Relaxed structures: Sn(100) on Sn-ended CaSnO3(010) (orthorhombic perovskite structure)

The metal film is strained to fit the substrate, and the learned potential PET-MAD placed it. DFT then relaxed the substrate's upper half and the film's two nearest planes, with the rest of the film rigid.

The substrate's slab alone (24 Ca, 72 O and 24 Sn atoms), relaxed in r2SCAN+rVV10:
120
Lattice="0 5.6703 0 -16.4927 0 0 0 0 36.514" pbc="T T F"
O -13.269 2.606 5.5
O -7.772 2.606 5.5
O -2.274 2.606 5.5
O -11.475 5.441 5.5
O -5.977 5.441 5.5
O -0.48 5.441 5.5
Ca -13.621 0.36 5.681
Ca -8.124 0.36 5.681
Ca -2.626 0.36 5.681
Ca -11.123 3.195 5.681
Ca -5.625 3.195 5.681
Ca -0.127 3.195 5.681
O -15.462 1.754 7.066
O -9.965 1.754 7.066
O -4.467 1.754 7.066
O -14.78 4.588 7.066
O -9.282 4.588 7.066
O -3.784 4.588 7.066
Sn -16.479 0.015 7.451
Sn -10.981 0.015 7.451
Sn -5.483 0.015 7.451
Sn -13.763 2.851 7.451
Sn -8.265 2.851 7.451
Sn -2.768 2.851 7.451
O -12.697 1.109 7.883
O -7.2 1.109 7.883
O -1.702 1.109 7.883
O -12.047 3.944 7.883
O -6.549 3.944 7.883
O -1.052 3.944 7.883
O -15.927 0.222 9.436
O -10.43 0.222 9.436
O -4.932 0.222 9.436
Ca -11.071 2.525 9.439
Ca -5.574 2.525 9.439
Ca -0.076 2.525 9.439
O -14.312 3.057 9.436
O -8.814 3.057 9.436
O -3.317 3.057 9.436
Ca -13.67 5.36 9.44
Ca -8.173 5.36 9.44
Ca -2.675 5.36 9.44
O -12.664 1.135 10.986
O -7.166 1.135 10.986
O -1.669 1.135 10.986
O -12.076 3.97 10.986
O -6.579 3.97 10.986
O -1.081 3.97 10.986
Sn -10.994 0 11.4
Sn -5.497 0 11.4
Sn 0.001 0 11.4
Sn -13.746 2.834 11.4
Sn -8.248 2.834 11.4
Sn -2.751 2.834 11.4
O -15.409 1.697 11.836
O -9.912 1.697 11.836
O -4.414 1.697 11.836
O -14.828 4.532 11.836
O -9.33 4.532 11.836
O -3.833 4.532 11.836
Ca -13.831 0.31 13.372
Ca -8.333 0.31 13.372
Ca -2.836 0.31 13.372
O -13.162 2.618 13.373
O -7.665 2.618 13.373
O -2.167 2.618 13.373
Ca -16.407 3.145 13.371
Ca -10.909 3.145 13.371
Ca -5.412 3.145 13.371
O -11.578 5.453 13.373
O -6.081 5.453 13.373
O -0.583 5.453 13.373
O -15.392 1.687 14.891
O -9.895 1.687 14.891
O -4.397 1.687 14.891
O -14.846 4.522 14.891
O -9.348 4.522 14.891
O -3.851 4.522 14.891
Sn -10.997 0.011 15.334
Sn -5.5 0.011 15.334
Sn -0.002 0.011 15.334
Sn -13.743 2.846 15.334
Sn -8.246 2.846 15.334
Sn -2.748 2.846 15.334
O -12.646 1.164 15.811
O -7.148 1.164 15.811
O -1.65 1.164 15.811
O -12.095 3.999 15.811
O -6.598 3.999 15.811
O -1.1 3.999 15.811
O -15.91 0.219 17.295
O -10.412 0.219 17.295
O -4.915 0.219 17.295
O -14.329 3.054 17.295
O -8.832 3.054 17.295
O -3.334 3.054 17.295
Ca -11.111 2.552 17.386
Ca -5.613 2.552 17.386
Ca -0.115 2.552 17.386
Ca -13.631 5.387 17.386
Ca -8.133 5.387 17.386
Ca -2.636 5.387 17.386
O -12.572 1.233 18.922
O -7.074 1.233 18.922
O -1.577 1.233 18.922
O -12.17 4.069 18.922
O -6.672 4.069 18.922
O -1.175 4.069 18.922
Sn -13.842 2.81 19.245
Sn -8.345 2.81 19.245
Sn -2.847 2.81 19.245
Sn -16.398 5.646 19.245
Sn -10.9 5.646 19.245
Sn -5.402 5.646 19.245
O -15.476 1.73 19.671
O -9.978 1.73 19.671
O -4.481 1.73 19.671
O -14.764 4.565 19.671
O -9.267 4.565 19.671
O -3.769 4.565 19.671

The strained film alone (40 Sn atoms), relaxed in r2SCAN+rVV10:
40
Lattice="0 5.6703 0 -16.4927 0 0 0 0 36.514" pbc="T T F"
Sn -16.188 1.692 21.96
Sn -12.889 1.692 21.96
Sn -9.59 1.692 21.96
Sn -6.292 1.692 21.96
Sn -2.993 1.692 21.96
Sn -15.079 4.527 21.961
Sn -11.78 4.527 21.961
Sn -8.482 4.527 21.961
Sn -5.183 4.527 21.961
Sn -1.884 4.527 21.961
Sn -13.418 1.698 24.855
Sn -10.119 1.698 24.855
Sn -6.821 1.698 24.855
Sn -3.522 1.698 24.855
Sn -0.224 1.698 24.855
Sn -14.546 4.534 24.855
Sn -11.247 4.534 24.855
Sn -7.949 4.534 24.855
Sn -4.65 4.534 24.855
Sn -1.352 4.534 24.855
Sn -16.042 1.7 27.796
Sn -12.744 1.7 27.796
Sn -9.445 1.7 27.796
Sn -6.147 1.7 27.796
Sn -2.848 1.7 27.796
Sn -15.218 4.535 27.796
Sn -11.919 4.535 27.796
Sn -8.62 4.535 27.796
Sn -5.322 4.535 27.796
Sn -2.023 4.535 27.796
Sn -13.568 1.7 30.73
Sn -10.27 1.7 30.73
Sn -6.971 1.7 30.73
Sn -3.673 1.7 30.73
Sn -0.374 1.7 30.73
Sn -14.393 4.535 30.73
Sn -11.095 4.535 30.73
Sn -7.796 4.535 30.73
Sn -4.497 4.535 30.73
Sn -1.199 4.535 30.73
